Relaxed surfaces of MgInAc2 (Fm-3m)

Miller indices refer to the conventional cell with roughly a = 8.2 Å. A slab's termination, or an adsorbate's site, needn't be the most stable one. Unless it was free, the lattice is the bulk crystal's, which may come from another functional.

A (110) slab (10 Ac, 5 In and 5 Mg atoms), relaxed in PBEsol:
20
Lattice="5.7137 0 0 0 8.0804 0 0 0 27.2275" pbc="T T F"
Mg 0 0 7.807
Ac 2.857 2.023 7.96
Ac 2.857 6.057 7.96
In 0 4.04 8.055
Mg 2.857 4.04 10.735
In 2.857 0 10.754
Ac 0 1.985 10.813
Ac 0 6.096 10.813
Mg 0 0 13.614
Ac 2.857 2.012 13.614
In 0 4.04 13.614
Ac 2.857 6.069 13.614
Ac 0 1.985 16.414
Ac 0 6.096 16.414
In 2.857 0 16.473
Mg 2.857 4.04 16.493
In 0 4.04 19.173
Ac 2.857 2.023 19.267
Ac 2.857 6.057 19.267
Mg 0 0 19.42

A (111) slab (12 Ac, 6 In and 6 Mg atoms), relaxed in PBEsol:
24
Lattice="5.7137 0 0 0 9.8965 0 0 0 29.7957" pbc="T T F"
Mg 0 0.028 8.011
Ac 0 3.349 9.162
Ac 2.857 8.194 9.16
In 2.857 1.616 10.102
In 0 6.624 10.256
Ac 0 0.039 11.428
Ac 2.857 4.899 11.428
Mg 0 3.313 12.567
Mg 2.857 8.229 12.562
Ac 2.857 1.644 13.743
Ac 0 6.604 13.783
In 0 0 14.898
In 2.857 4.948 14.898
Ac 0 3.292 16.013
Ac 2.857 8.253 16.053
Mg 2.857 1.668 17.233
Mg 0 6.584 17.229
Ac 2.857 4.998 18.368
Ac 0 9.857 18.368
In 0 3.273 19.54
In 2.857 8.281 19.693
Ac 2.857 1.702 20.636
Ac 0 6.548 20.634
Mg 0 9.869 21.785

A (331) slab (28 Ac, 14 In and 14 Mg atoms), relaxed in PBEsol:
56
Lattice="11.4275 0 0 2.8569 12.4528 0 0 0 28.7765" pbc="T T F"
Mg 2.849 12.334 8.018
Ac 5.783 10.499 8.59
Ac 11.343 10.485 8.557
In 2.846 8.668 8.952
In 8.561 8.467 9.051
Ac 5.647 6.637 9.345
Ac 11.479 6.635 9.387
Mg 8.548 4.678 9.635
Mg 2.863 4.502 9.671
Ac 5.743 2.613 10.217
Ac 11.386 2.657 10.221
In 2.834 0.798 10.538
In 8.585 0.705 10.583
Ac 8.549 11.224 11.204
Ac 2.876 11.231 11.256
Mg 5.727 9.151 11.681
Mg 11.418 9.194 11.665
Ac 2.843 7.188 12.115
Ac 8.587 7.159 12.198
In 5.707 5.235 12.508
In 11.443 5.202 12.571
Ac 2.882 3.248 13.006
Ac 8.551 3.258 12.963
Mg 11.42 1.422 13.441
Mg 5.728 1.343 13.469
Ac 5.7 11.828 13.912
Ac 11.444 11.807 13.934
In 2.867 9.797 14.39
In 8.561 9.865 14.386
Ac 11.41 7.856 14.842
Ac 5.727 7.834 14.864
Mg 8.578 5.788 15.335
Mg 2.843 5.866 15.308
Ac 5.689 3.961 15.77
Ac 11.448 3.952 15.814
In 8.555 2.007 16.206
In 2.864 1.974 16.269
Ac 11.411 0.05 16.579
Ac 5.728 0.022 16.661
Mg 5.7 10.511 17.095
Mg 11.437 10.468 17.112
Ac 8.551 8.431 17.52
Ac 2.879 8.439 17.573
In 5.737 6.412 18.239
In 11.413 6.504 18.193
Ac 2.828 4.596 18.559
Ac 8.612 4.553 18.555
Mg 11.45 2.531 19.142
Mg 5.708 2.707 19.105
Ac 2.923 0.572 19.431
Ac 8.519 0.575 19.39
In 2.867 11.195 19.726
In 8.581 10.994 19.824
Ac 5.645 9.163 20.186
Ac 11.512 9.178 20.219
Mg 8.578 7.329 20.759

A (321) slab (20 Ac, 10 In and 10 Mg atoms), relaxed in PBEsol:
40
Lattice="9.8965 0 0 3.2988 12.3431 0 0 0 25.5182" pbc="T T F"
Mg 8.443 9.776 7.925
Ac 3.191 0.506 8.136
Ac 9.875 6.573 8.06
In 1.633 3.549 8.197
Ac 5.049 9.234 8.97
Mg 13.078 12.159 8.961
Ac 8.256 3.08 9.088
In 6.614 6.106 9.218
In 11.557 9.055 9.716
Mg 4.869 2.923 9.855
Ac 3.257 5.903 10.045
Ac 9.803 12.031 10.182
Ac 1.633 2.145 11.236
Mg 9.933 5.264 11.153
Ac 8.376 8.401 11.151
In 6.52 11.386 11.199
Mg 5.085 7.881 12.138
In 8.272 1.695 12.313
Ac 3.235 10.931 12.263
Ac 6.647 4.762 12.352
Ac 4.899 1.41 13.166
In 3.274 4.477 13.205
Ac 11.61 7.584 13.255
Mg 9.76 10.633 13.38
Ac 9.913 4.027 14.282
In 8.325 7.128 14.32
Mg 1.613 0.908 14.366
Ac 6.468 10.113 14.367
Ac 5.042 6.484 15.336
Ac 8.289 0.268 15.473
Mg 6.677 3.249 15.664
In 3.288 9.459 15.802
In 4.932 0.065 16.3
Ac 3.289 3.091 16.43
Ac 9.796 9.281 16.548
Mg 1.767 6.355 16.557
In 9.912 2.622 17.321
Ac 8.355 5.665 17.382
Ac 4.969 11.942 17.458
Mg 6.401 8.738 17.594
